Relaxed crystal structures

CeTaN3 (Pnma), relaxed in PBE:
{"group": "Pnma", "cell": {"a": 5.725, "b": 7.977, "c": 5.61}, "sites": [["Ce", "4c", 0.0466, 0.25, 0.9927], ["Ta", "4b", 0, 0, 0.5], ["N", "4c", 0.4687, 0.25, 0.1012], ["N", "8d", 0.303, 0.0528, 0.6978]]}

CeTi3N5 (Cmcm), relaxed in PBE:
{"group": "Cmcm", "cell": {"a": 3.068, "b": 10.025, "c": 12.793}, "sites": [["Ce", "4c", 0, 0.5216, 0.25], ["Ti", "4a", 0, 0, 0], ["Ti", "8f", 0, 0.2647, 0.1057], ["N", "4c", 0, 0.1994, 0.25], ["N", "8f", 0, 0.3649, 0.5525], ["N", "8f", 0, 0.0993, 0.6373]]}

CeBe4N4 (I4/m), relaxed in PBE:
{"group": "I4/m", "cell": {"a": 7.209, "c": 2.972}, "sites": [["Ce", "2a", 0, 0, 0], ["Be", "8h", 0.1794, 0.3568, 0], ["N", "8h", 0.411, 0.2368, 0]]}

CeMg4N4 (I4/m), relaxed in PBE:
{"group": "I4/m", "cell": {"a": 8.418, "c": 3.294}, "sites": [["Ce", "2a", 0, 0, 0], ["Mg", "8h", 0.1769, 0.3577, 0], ["N", "8h", 0.4162, 0.2679, 0]]}

CeTa3N5 (Cmcm), relaxed in PBE:
{"group": "Cmcm", "cell": {"a": 3.141, "b": 10.348, "c": 13.104}, "sites": [["Ce", "4c", 0, 0.5201, 0.25], ["Ta", "4a", 0, 0, 0], ["Ta", "8f", 0, 0.2629, 0.1052], ["N", "4c", 0, 0.2027, 0.25], ["N", "8f", 0, 0.3716, 0.5554], ["N", "8f", 0, 0.1025, 0.64]]}

CeHf3N5 (Cmcm), relaxed in PBE:
{"group": "Cmcm", "cell": {"a": 3.213, "b": 10.663, "c": 13.504}, "sites": [["Ce", "4c", 0, 0.5197, 0.25], ["Hf", "4a", 0, 0, 0], ["Hf", "8f", 0, 0.2649, 0.1106], ["N", "4c", 0, 0.1802, 0.25], ["N", "8f", 0, 0.3645, 0.5501], ["N", "8f", 0, 0.0998, 0.6399]]}

CeTi2N4 (Cmcm), relaxed in PBE:
{"group": "Cmcm", "cell": {"a": 3.099, "b": 10.028, "c": 10.203}, "sites": [["Ce", "4c", 0, 0.3926, 0.25], ["Ti", "8f", 0, 0.1343, 0.0632], ["N", "4c", 0, 0.0609, 0.25], ["N", "8f", 0, 0.2346, 0.6112], ["N", "4b", 0, 0.5, 0]]}

Ce2Ti7N11 (C2/m), relaxed in PBE:
{"group": "C2/m", "cell": {"a": 10.006, "b": 3.063, "c": 14.372, "beta": 100.93}, "sites": [["Ce", "4i", 0.5823, 0, 0.2259], ["Ti", "2a", 0, 0, 0], ["Ti", "4i", 0.2902, 0, 0.0959], ["Ti", "4i", 0.3601, 0, 0.3592], ["Ti", "4i", 0.1197, 0, 0.4482], ["N", "4i", 0.648, 0, 0.0478], ["N", "4i", 0.9349, 0, 0.1247], ["N", "4i", 0.2625, 0, 0.2274], ["N", "4i", 0.9903, 0, 0.3299], ["N", "4i", 0.7434, 0, 0.408], ["N", "2d", 0, 0.5, 0.5]]}

Ce2TiN3 (Immm), relaxed in PBE:
{"group": "Immm", "cell": {"a": 3.928, "b": 3.457, "c": 12.733}, "sites": [["Ce", "4i", 0, 0, 0.3508], ["Ti", "2a", 0, 0, 0], ["N", "4i", 0, 0, 0.1641], ["N", "2b", 0.5, 0, 0]]}
